Relaxed point defects in Pt7Ge (Fm-3m)

Each is one defect in a periodic cell, named by the atoms that it adds and removes. Nearby atoms may have rearranged, and its site needn't be the most stable one. Unless it was free, the lattice is the bulk crystal's, which may come from another functional.

One Pt vacancy (Ge6Pt41), relaxed in r2SCAN:
47
Lattice="7.8765 3.9383 -3.9383 3.9383 -7.8765 -3.9383 -7.8765 3.9383 -3.9383" pbc="T T T"
Pt 2.022 0.028 -9.83
Pt 5.863 0.026 -9.838
Ge 3.943 0.286 -8.162
Ge 0.099 -3.953 -7.854
Pt 3.938 -3.929 -7.868
Ge 7.778 -3.915 -7.891
Pt 1.977 -1.956 -7.875
Pt 5.904 -1.963 -7.878
Pt 0 0 -7.877
Pt 2.022 1.954 -7.904
Pt 5.863 1.962 -7.902
Ge -0.099 3.953 -7.899
Pt -3.938 -3.896 -7.834
Pt -2.022 -1.954 -7.849
Pt 1.973 -3.939 -5.901
Pt 5.9 -3.937 -5.894
Pt -0.025 -1.97 -5.907
Pt 3.938 -1.969 -5.907
Pt 7.902 -1.969 -5.908
Pt -5.863 -0.026 -5.915
Pt -2.022 -0.028 -5.923
Pt 1.977 -0.001 -5.921
Pt 5.904 0.001 -5.914
Pt -3.947 1.972 -5.907
Pt 0 1.98 -5.896
Pt 3.947 1.969 -5.904
Pt -1.969 3.938 -5.907
Pt 1.974 3.932 -5.946
Pt 0.009 5.904 -5.908
Pt -3.938 -0.042 -3.98
Pt 2.013 -5.9 -3.912
Pt 0 -3.938 -3.938
Pt 1.973 -1.975 -3.937
Pt 5.9 -1.983 -3.94
Ge 0.099 -0.023 -3.923
Pt 3.938 -0.009 -3.947
Pt -1.974 1.93 -3.944
Pt -5.907 1.969 -3.938
Pt 1.969 1.969 -3.938
Pt 5.912 2.008 -3.932
Ge 3.933 -4.224 -3.652
Pt 0 -1.957 -1.957
Pt -1.969 0 -1.969
Pt -3.938 1.957 -1.981
Pt -0.009 1.969 -1.972
Pt 3.938 1.958 -1.98
Pt 1.964 0.006 -1.93
